Relaxed surfaces of ScHf3Si4 (Pmm2)

Miller indices refer to the conventional cell with roughly a = 3.7 Å, b = 3.7 Å, c = 9.8 Å. A slab's termination, or an adsorbate's site, needn't be the most stable one. Unless it was free, the lattice is the bulk crystal's, which may come from another functional.

A (115) slab (21 Hf, 7 Sc and 28 Si atoms), relaxed in r2SCAN with the first 28 atoms held:
56
Lattice="5.2734 0 0 2.5508 16.4468 0 0 0 29.0884" pbc="T T F"
Hf 5.256 5.893 12.13
Hf 1.327 1.025 12.218
Sc 5.239 9.257 12.229
Hf 3.895 14.136 12.156
Si 3.964 1.418 12.745
Si 2.602 9.647 12.752
Si 5.273 3.41 13.211
Si 3.912 11.627 13.201
Hf 2.637 3.78 13.706
Hf 6.549 12.022 13.732
Sc 2.62 7.143 13.806
Hf 6.532 15.358 13.794
Si 5.256 7.533 14.329
Si 3.895 15.751 14.321
Si 2.654 1.297 14.787
Si 6.566 9.513 14.778
Hf 5.291 1.666 15.283
Hf 3.929 9.909 15.308
Sc 5.273 5.03 15.382
Hf 3.912 13.245 15.371
Si 2.637 5.42 15.905
Si 6.549 13.638 15.897
Si 3.946 7.4 16.354
Si 2.585 15.63 16.364
Hf 1.31 7.796 16.885
Hf 6.566 11.131 16.947
Hf 5.222 16 16.859
Sc 2.654 2.917 16.959
Sc 2.463 15.822 7.683
Si 5.1 16.224 7.961
Si 3.912 1.733 8.454
Hf 1.219 1.844 9.147
Sc 5.193 13.663 9.123
Si 2.545 13.88 9.541
Si 3.854 15.858 10.093
Hf 6.476 16.272 10.575
Hf 3.907 3.155 10.74
Sc 2.578 11.447 10.73
Si 1.267 3.703 11.027
Si 5.216 11.755 11.115
Si 2.663 5.626 11.51
Si 6.529 13.761 11.638
Si 3.954 11.591 17.466
Si 5.23 3.275 17.57
Si 1.374 5.146 18.094
Hf 4.008 5.708 18.395
Hf 2.59 13.85 18.358
Hf 3.941 9.042 18.502
Si 5.226 14.262 18.922
Si 6.579 9.442 18.97
Si 2.611 11.495 19.57
Hf 5.246 11.726 19.832
Hf 1.4 7.043 19.979
Si 3.983 7.179 20.639
Si 5.338 9.165 21.161
Hf 2.711 9.527 21.292

A (115) slab (33 Hf, 11 Sc and 44 Si atoms), relaxed in r2SCAN with the first 28 atoms held:
88
Lattice="5.2734 0 0 2.5508 16.4468 0 0 0 35.3943" pbc="T T F"
Hf 5.291 1.666 15.283
Hf 3.929 9.909 15.308
Sc 5.273 5.03 15.382
Hf 3.912 13.245 15.371
Si 2.637 5.42 15.905
Si 6.549 13.638 15.897
Si 3.946 7.4 16.354
Si 2.585 15.63 16.364
Hf 1.31 7.796 16.885
Hf 6.566 11.131 16.947
Hf 5.222 16 16.859
Sc 2.654 2.917 16.959
Si 5.291 3.306 17.481
Si 3.929 11.524 17.474
Si 1.327 5.286 17.931
Si 5.239 13.517 17.94
Hf 2.602 13.886 18.436
Sc 5.308 0.803 18.535
Hf 3.964 5.682 18.461
Hf 3.946 9.018 18.524
Si 2.671 1.193 19.058
Si 6.583 9.411 19.05
Si 3.981 3.173 19.507
Si 2.62 11.403 19.517
Hf 1.344 3.569 20.038
Hf 5.256 11.773 20.012
Hf 1.327 6.904 20.1
Sc 5.239 15.137 20.112
Sc 2.478 15.84 7.687
Si 5.112 16.235 7.971
Si 3.924 1.74 8.46
Hf 1.231 1.855 9.145
Sc 5.193 13.685 9.127
Si 2.545 13.908 9.549
Si 3.852 15.885 10.113
Hf 6.478 16.283 10.586
Sc 2.575 11.472 10.723
Hf 3.921 3.136 10.764
Si 1.284 3.69 11.036
Si 5.211 11.769 11.12
Si 2.672 5.617 11.512
Si 6.515 13.78 11.642
Hf 3.875 14.132 12.141
Hf 5.257 5.774 12.218
Hf 1.307 1.069 12.252
Sc 5.219 9.278 12.276
Si 2.595 9.682 12.73
Si 3.95 1.405 12.776
Si 5.297 3.389 13.233
Si 3.907 11.641 13.215
Hf 2.642 3.788 13.681
Hf 6.536 12.028 13.715
Sc 2.623 7.148 13.754
Hf 6.524 15.363 13.817
Si 5.258 7.509 14.284
Si 3.89 15.752 14.321
Si 2.65 1.308 14.805
Si 6.56 9.513 14.777
Si 3.964 7.311 20.605
Si 2.615 15.512 20.62
Si 1.366 1.064 21.095
Si 5.28 9.311 21.145
Hf 4.005 1.447 21.6
Hf 2.644 9.682 21.639
Hf 3.975 4.822 21.668
Sc 2.645 12.995 21.713
Si 1.317 5.187 22.209
Si 5.27 13.407 22.225
Si 6.596 15.392 22.641
Si 2.645 7.195 22.716
Hf 5.28 7.42 23.065
Hf 3.965 15.727 23.151
Hf 1.391 2.706 23.256
Sc 5.311 10.927 23.275
Si 4.04 3.102 23.764
Si 2.608 11.256 23.914
Si 4.025 13.127 24.394
Hf 2.662 5.315 24.623
Hf 6.66 13.687 24.685
Hf 4.061 0.56 24.801
Si 5.305 5.495 24.919
Si 1.43 0.946 25.24
Si 2.709 3.028 25.946
Hf 5.346 3.152 26.149
Hf 4.053 15.005 26.275
Si 6.638 15.126 26.938
Si 0.163 0.646 27.47
Hf 2.806 1.016 27.592

A (112) slab (15 Hf, 5 Sc and 20 Si atoms), relaxed in r2SCAN with the first 16 atoms held:
40
Lattice="5.2734 0 0 -0.0343 11.1583 0 0 0 25.8841" pbc="T T F"
Si 5.239 7.519 10.991
Hf 1.293 4.937 11.103
Hf 2.602 8.063 11.283
Si 3.929 5.516 11.413
Si 3.946 1.306 12.147
Sc 5.239 9.906 12.271
Hf 1.31 1.889 12.46
Si 2.602 10.481 12.579
Si 2.62 6.272 13.315
Hf 3.946 3.691 13.426
Hf -0.017 6.817 13.607
Si 1.31 4.27 13.737
Si 1.327 0.06 14.471
Sc 2.62 8.66 14.595
Hf 3.964 0.643 14.784
Si -0.017 9.235 14.903
Si 3.893 3.931 7.421
Sc 5.153 1.375 7.669
Si 2.525 1.993 7.8
Hf 1.204 4.351 7.977
Si 2.617 8.763 8.539
Hf 3.861 6.203 8.87
Si 1.227 6.825 8.884
Hf 5.2 9.252 9.064
Si 1.281 2.529 9.86
Sc 2.583 11.156 9.853
Hf 3.906 3.148 10.126
Si 5.238 0.525 10.198
Hf 1.33 2.444 15.744
Si 0.012 5.087 15.662
Si 3.961 3.047 15.989
Hf 2.645 5.585 15.999
Sc 0.035 7.446 16.916
Si 4.014 9.924 16.984
Hf 1.375 10.556 17.031
Si 2.606 8.015 17.337
Hf 4.069 1.267 17.9
Si 2.715 3.66 18.096
Hf 0.086 4.115 18.092
Si 1.374 1.668 18.459

A (113) slab (15 Hf, 5 Sc and 20 Si atoms), relaxed in r2SCAN with the first 16 atoms held:
40
Lattice="5.2734 0 0 2.5852 12.6201 0 0 0 26.0162" pbc="T T F"
Hf 1.327 1.886 11.6
Sc 2.62 8.208 11.609
Si 3.964 2.399 12.012
Si 5.273 4.444 11.965
Si 5.256 8.716 12.018
Si 6.566 10.745 11.958
Hf 2.637 4.926 12.353
Hf 3.929 11.261 12.373
Hf 3.981 0.234 13.654
Sc 5.273 6.555 13.663
Si 2.654 2.792 14.02
Si 3.946 9.093 14.013
Si 1.344 0.746 14.066
Si 2.637 7.063 14.072
Hf 5.291 3.273 14.407
Hf 6.583 9.608 14.427
Sc 2.497 11.746 7.625
Si 3.915 1.607 7.783
Si 5.129 12.213 7.797
Hf 1.226 1.896 8.422
Hf 3.911 3.563 9.638
Sc 5.211 9.962 9.569
Si 1.273 4.174 9.761
Si 2.673 6.147 9.8
Si 2.575 10.386 9.923
Si 3.894 12.397 9.951
Hf 3.928 0.317 10.311
Hf 5.262 6.515 10.416
Sc 2.662 4.901 15.711
Hf 4.002 11.198 15.714
Si 6.649 11.731 16.038
Si 5.335 1.333 16.243
Si 5.241 5.407 16.224
Si 6.66 7.338 16.251
Hf 2.697 1.436 16.351
Hf 4.021 7.948 16.407
Hf 6.711 9.632 17.601
Si 4.02 9.906 18.241
Si 5.373 11.954 18.255
Hf 2.744 12.353 18.293

A (114) slab (18 Hf, 6 Sc and 24 Si atoms), relaxed in r2SCAN with the first 22 atoms held:
48
Lattice="5.2734 0 0 -0.0687 14.4198 0 0 0 27.8551" pbc="T T F"
Si 2.602 10.039 11.573
Si 3.912 12.056 11.803
Hf 1.327 1.41 11.984
Hf 1.275 12.507 12.287
Si 3.964 1.858 12.465
Si 0 3.89 12.711
Sc 2.62 7.666 12.894
Hf 2.637 4.311 13.163
Si -0.017 8.11 13.371
Si 1.293 10.127 13.601
Hf 3.912 13.901 13.783
Hf 3.929 10.579 14.085
Si 1.275 14.35 14.263
Si 2.654 1.961 14.509
Sc 0 5.737 14.692
Hf 0.017 2.383 14.961
Si 2.637 6.182 15.169
Si 3.946 8.199 15.399
Hf 1.293 11.973 15.581
Hf 1.31 8.65 15.884
Si 3.929 12.421 16.061
Si 0.034 0.033 16.307
Sc 5.121 13.678 7.659
Si 2.484 14.106 7.896
Si 3.92 1.686 8.168
Hf 1.227 1.877 8.841
Sc 2.571 11.679 9.34
Si 5.199 11.952 9.721
Si 1.237 13.982 10.051
Hf 3.916 3.355 10.282
Hf 3.928 0.025 10.484
Si 1.279 3.936 10.498
Si 2.672 5.898 10.806
Sc -0.045 9.613 11.151
Hf -0.01 6.152 11.474
Sc 2.664 3.817 16.476
Hf 2.676 0.309 16.669
Si 5.24 4.229 17.051
Si 1.379 6.142 17.375
Hf 3.998 10.028 17.383
Hf 4.017 6.736 17.605
Si 1.376 10.558 17.807
Hf -0.029 12.787 18.463
Si 2.615 13.142 18.799
Hf 1.407 8.217 19.022
Si 3.989 8.424 19.71
Si 0.072 10.43 19.978
Hf 2.715 10.881 20.101

A (115) slab (21 Hf, 7 Sc and 28 Si atoms), relaxed in r2SCAN with the first 24 atoms held:
56
Lattice="5.2734 0 0 2.5508 16.4468 0 0 0 27.512" pbc="T T F"
Si 2.62 5.524 11.634
Si 6.532 13.74 11.625
Hf 5.256 5.893 12.13
Hf 1.327 1.025 12.218
Sc 5.239 9.257 12.229
Hf 3.895 14.136 12.156
Si 3.964 1.418 12.745
Si 2.602 9.647 12.752
Si 5.273 3.41 13.211
Si 3.912 11.627 13.201
Hf 2.637 3.78 13.706
Hf 6.549 12.022 13.732
Sc 2.62 7.143 13.806
Hf 6.532 15.358 13.794
Si 5.256 7.533 14.329
Si 3.895 15.751 14.321
Si 2.654 1.297 14.787
Si 6.566 9.513 14.778
Hf 5.291 1.666 15.283
Hf 3.929 9.909 15.308
Sc 5.273 5.03 15.382
Hf 3.912 13.245 15.371
Si 2.637 5.42 15.905
Si 6.549 13.638 15.897
Sc 2.457 15.778 7.668
Si 5.092 16.202 7.949
Si 3.924 1.683 8.372
Hf 1.237 1.852 9.129
Sc 5.191 13.651 9.128
Hf 1.222 5.304 9.297
Si 3.868 5.797 9.459
Si 2.549 13.873 9.551
Si 5.235 7.738 9.948
Si 3.854 15.866 10.086
Hf 3.929 3.205 10.609
Hf 6.475 16.25 10.564
Hf 2.55 7.902 10.659
Sc 2.562 11.38 10.705
Si 5.209 11.783 11.138
Si 1.302 3.507 11.182
Si 3.94 7.424 16.354
Si 2.596 15.64 16.432
Hf 5.233 15.872 16.754
Sc 2.713 2.937 16.924
Hf 1.301 7.725 16.932
Hf 6.609 11.134 16.974
Si 3.986 11.561 17.437
Si 5.278 3.268 17.571
Si 1.437 5.135 18.062
Hf 4.073 5.64 18.251
Hf 2.603 13.714 18.329
Hf 3.994 9.1 18.408
Si 5.246 14.008 18.637
Si 6.586 9.28 19.153
Si 2.692 11.227 19.589
Hf 5.337 11.662 19.754

A (016) slab (21 Hf, 7 Sc and 28 Si atoms), relaxed in r2SCAN with the first 24 atoms held:
56
Lattice="3.741 0 0 0 24.372 0 0 0 26.1708" pbc="T T F"
Hf 1.87 11.052 10.988
Hf 0 23.251 11.018
Si 0 9.103 11.173
Si 1.87 21.284 11.162
Si 0 3.37 11.99
Si 1.87 15.56 11.999
Hf 1.87 1.405 12.139
Sc 0 13.597 12.152
Hf 1.87 7.652 12.488
Hf 0 19.851 12.518
Si 0 5.702 12.672
Si 1.87 17.883 12.662
Si 1.87 12.159 13.498
Si 0 24.342 13.49
Hf 1.87 22.376 13.638
Sc 0 10.196 13.652
Hf 1.87 4.251 13.988
Hf 0 16.45 14.017
Si 0 2.301 14.172
Si 1.87 14.483 14.161
Si 1.87 8.759 14.998
Si 0 20.941 14.989
Hf 1.87 18.975 15.138
Sc 0 6.795 15.151
Si 1.87 1.469 7.543
Sc 0 23.94 7.749
Si 1.87 3.8 8.072
Hf 0 5.671 8.146
Si 0 10.143 9.011
Si 1.87 22.38 8.965
Hf 1.87 8.156 9.206
Sc 0 20.446 9.239
Hf 0 2.323 9.472
Si 0 12.483 9.591
Hf 1.87 14.344 9.638
Si 1.87 0.353 9.677
Si 0 6.764 10.528
Si 1.87 18.949 10.46
Sc 0 16.911 10.624
Hf 1.87 4.807 10.655
Hf 1.87 0.865 15.403
Hf 0 13.04 15.513
Si 1.87 11.084 15.635
Si 0 23.377 15.906
Si 0 17.527 16.459
Sc 0 3.453 16.621
Si 1.87 5.352 16.557
Hf 1.87 15.532 16.669
Hf 1.87 21.699 16.803
Hf 0 9.695 16.959
Si 1.87 7.684 17.152
Si 0 19.978 17.487
Hf 1.87 12.182 18.016
Si 0 14.062 18.086
Hf 1.87 18.316 18.297
Si 0 16.408 18.607

A (114) slab (18 Hf, 6 Sc and 24 Si atoms), relaxed in r2SCAN with the first 20 atoms held:
48
Lattice="5.2734 0 0 -0.0687 14.4198 0 0 0 26.057" pbc="T T F"
Si 2.62 5.818 10.913
Sc -0.034 9.594 11.096
Hf -0.017 6.239 11.365
Si 2.602 10.039 11.573
Si 3.912 12.056 11.803
Hf 1.327 1.41 11.984
Hf 1.275 12.507 12.287
Si 3.964 1.858 12.465
Si 0 3.89 12.711
Sc 2.62 7.666 12.894
Hf 2.637 4.311 13.163
Si -0.017 8.11 13.371
Si 1.293 10.127 13.601
Hf 3.912 13.901 13.783
Hf 3.929 10.579 14.085
Si 1.275 14.35 14.263
Si 2.654 1.961 14.509
Sc 0 5.737 14.692
Hf 0.017 2.383 14.961
Si 2.637 6.182 15.169
Sc 5.105 13.633 7.647
Si 2.463 14.087 7.881
Si 3.916 1.633 8.094
Hf 1.225 5.348 8.61
Si 3.87 5.85 8.719
Hf 1.23 1.886 8.825
Si 5.234 7.829 8.994
Sc 2.555 11.62 9.328
Hf 2.551 8.076 9.68
Si 5.197 11.997 9.745
Si 1.235 13.991 10.045
Hf 3.922 3.398 10.151
Hf 3.925 0.028 10.48
Si 1.296 3.766 10.678
Si 3.948 8.223 15.398
Hf 1.341 11.987 15.597
Hf 1.306 8.58 15.941
Si 3.983 12.432 15.989
Si 0.059 0.197 16.476
Sc 2.711 3.819 16.457
Hf 2.695 0.282 16.629
Si 0.007 4.233 17.072
Si 1.445 6.133 17.348
Hf 4.01 10.13 17.258
Hf 4.08 6.659 17.478
Si 1.333 10.37 17.967
Si 2.714 12.372 18.201
Hf 0.085 12.776 18.301

A (106) slab (21 Hf, 7 Sc and 28 Si atoms), relaxed in r2SCAN with the first 24 atoms held:
56
Lattice="3.7167 0 0 0 24.5055 0 0 0 27.6838" pbc="T T F"
Hf 1.858 2.85 11.772
Si 0 4.829 11.917
Si 1.858 8.875 12.004
Sc 0 10.85 12.157
Hf 1.858 16.829 12.493
Si 0 18.79 12.678
Si 1.858 22.845 12.746
Hf 0 0.316 12.894
Hf 1.858 6.276 13.273
Si 0 8.255 13.418
Si 1.858 12.301 13.505
Sc 0 14.276 13.658
Hf 1.858 20.255 13.994
Si 1.858 1.766 14.247
Si 0 22.217 14.179
Hf 0 3.743 14.395
Hf 1.858 9.703 14.775
Si 0 11.682 14.919
Si 1.858 15.728 15.006
Sc 0 17.703 15.159
Hf 1.858 23.682 15.496
Si 0 1.138 15.68
Si 1.858 5.192 15.748
Hf 0 7.169 15.897
Si 1.858 22.844 7.448
Sc 0 0.397 7.736
Hf 1.858 20.446 8.846
Si 1.858 1.974 8.925
Si 0 22.404 8.901
Sc 0 3.898 9.262
Si 1.858 15.883 9.681
Hf 0 18.019 9.936
Hf 1.858 23.904 10.257
Si 0 1.357 10.428
Si 1.858 5.461 10.435
Sc 0 7.389 10.748
Hf 1.858 13.466 11.069
Si 0 15.392 11.138
Si 1.858 19.409 11.259
Hf 0 21.368 11.39
Hf 1.858 13.138 16.278
Si 0 15.105 16.42
Si 1.858 19.17 16.556
Sc 0 21.184 16.674
Hf 1.858 2.707 16.804
Si 1.858 8.662 17.238
Hf 0 10.609 17.415
Si 0 4.439 17.525
Hf 1.858 16.517 17.74
Si 0 18.625 17.977
Hf 1.858 6.15 18.31
Si 1.858 12.116 18.756
Hf 0 14.056 18.833
Si 0 7.963 18.923
Hf 1.858 9.613 19.842
Si 0 11.634 20.219

A (105) slab (18 Hf, 6 Sc and 24 Si atoms), relaxed in r2SCAN with the first 20 atoms held:
48
Lattice="3.7167 0 0 0 21.1323 0 0 0 26.8218" pbc="T T F"
Sc 0 7.284 11.275
Hf 0 17.857 11.262
Hf 1.858 13.224 12.035
Hf 1.858 2.643 12.064
Si 0 4.606 12.348
Si 0 15.167 12.359
Si 1.858 8.636 12.722
Si 1.858 19.206 12.714
Hf 0 0.036 13.003
Sc 0 10.595 13.016
Hf 1.858 5.954 13.805
Hf 1.858 16.535 13.776
Si 0 7.917 14.089
Si 0 18.478 14.099
Si 1.858 1.385 14.455
Si 1.858 11.947 14.463
Hf 0 3.347 14.744
Sc 0 13.906 14.757
Hf 1.858 9.265 15.545
Hf 1.858 19.846 15.517
Si 1.858 19.589 7.426
Sc 0 0.493 7.864
Hf 1.858 17.103 8.657
Si 0 19.052 8.846
Si 1.858 1.975 9.169
Si 1.858 12.49 9.165
Sc 0 3.88 9.628
Hf 0 14.6 9.571
Hf 1.858 20.444 10.307
Hf 1.858 9.975 10.376
Si 0 1.255 10.622
Si 0 11.89 10.58
Si 1.858 5.32 10.945
Si 1.858 15.899 10.989
Si 0 11.222 15.828
Si 0 0.559 16.063
Si 1.858 4.739 16.185
Si 1.858 15.269 16.254
Hf 0 6.669 16.503
Sc 0 17.266 16.513
Hf 1.858 2.174 17.074
Hf 1.858 12.54 17.246
Si 0 14.626 17.632
Si 0 3.914 17.845
Si 1.858 8.078 17.949
Hf 0 10.008 18.162
Hf 1.858 5.505 18.854
Si 0 7.497 19.374

A (015) slab (18 Hf, 6 Sc and 24 Si atoms), relaxed in r2SCAN with the first 18 atoms held:
48
Lattice="3.741 0 0 0 21.0249 0 0 0 25.0667" pbc="T T F"
Si 0 9.238 10.613
Si 1.87 15.738 10.977
Hf 0 20.054 11.188
Sc 0 13.79 11.27
Si 1.87 18.102 11.472
Si 0 3.578 11.838
Hf 1.87 7.884 12.029
Hf 1.87 1.628 12.126
Si 0 5.953 12.352
Si 1.87 12.453 12.715
Hf 0 16.769 12.926
Sc 0 10.505 13.008
Si 1.87 14.817 13.211
Si 0 0.293 13.576
Hf 1.87 4.599 13.767
Hf 1.87 19.368 13.864
Si 0 2.668 14.09
Si 1.87 9.167 14.453
Si 1.87 1.353 7.536
Hf 0 5.591 7.84
Si 1.87 3.718 7.899
Sc 0 20.492 7.874
Si 0 10.113 8.37
Hf 1.87 8.146 8.717
Hf 1.87 14.366 8.706
Si 0 12.512 8.761
Si 1.87 19.044 9.218
Hf 0 2.347 9.401
Sc 0 17.009 9.51
Si 1.87 0.394 9.745
Si 0 6.857 10.137
Hf 1.87 11.187 10.223
Hf 1.87 4.915 10.403
Hf 0 13.474 14.66
Sc 0 7.177 14.819
Si 1.87 11.53 14.921
Si 0 18.014 15.276
Hf 1.87 1.315 15.418
Hf 1.87 16.045 15.638
Si 0 20.497 16.017
Si 1.87 5.858 16.291
Hf 0 10.242 16.344
Sc 0 3.971 16.462
Si 1.87 8.251 16.691
Si 0 14.678 17.15
Hf 1.87 18.922 17.065
Hf 1.87 12.799 17.216
Si 0 17.059 17.508

A (016) slab (21 Hf, 7 Sc and 28 Si atoms), relaxed in r2SCAN with the first 32 atoms held:
56
Lattice="3.741 0 0 0 24.372 0 0 0 29.17" pbc="T T F"
Si 0 3.37 11.99
Si 1.87 15.56 11.999
Hf 1.87 1.405 12.139
Sc 0 13.597 12.152
Hf 1.87 7.652 12.488
Hf 0 19.851 12.518
Si 0 5.702 12.672
Si 1.87 17.883 12.662
Si 1.87 12.159 13.498
Si 0 24.342 13.49
Hf 1.87 22.376 13.638
Sc 0 10.196 13.652
Hf 1.87 4.251 13.988
Hf 0 16.45 14.017
Si 0 2.301 14.172
Si 1.87 14.483 14.161
Si 1.87 8.759 14.998
Si 0 20.941 14.989
Hf 1.87 18.975 15.138
Sc 0 6.795 15.151
Hf 1.87 0.85 15.487
Hf 0 13.049 15.517
Si 1.87 11.082 15.661
Si 0 23.273 15.672
Si 1.87 5.358 16.498
Si 0 17.54 16.489
Hf 1.87 15.575 16.637
Sc 0 3.394 16.651
Hf 0 9.649 17.016
Hf 1.87 21.822 16.987
Si 1.87 7.681 17.161
Si 0 19.872 17.171
Si 1.87 1.593 7.691
Sc 0 24.025 7.724
Si 1.87 22.393 8.937
Sc 0 20.468 9.24
Hf 0 2.235 9.571
Si 1.87 0.338 9.695
Si 1.87 18.948 10.442
Si 0 6.862 10.629
Hf 1.87 4.869 10.742
Sc 0 17.036 10.744
Hf 0 23.248 11.004
Si 1.87 21.298 11.163
Si 0 14.168 17.984
Hf 1.87 12.206 18.162
Hf 1.87 18.31 18.32
Hf 0 6.204 18.423
Si 1.87 4.224 18.562
Si 0 16.666 19.107
Si 0 10.74 19.427
Hf 1.87 8.814 19.601
Hf 1.87 14.981 19.797
Si 0 13.13 20.337
Hf 1.87 11.47 21.312
Si 0 9.556 21.486
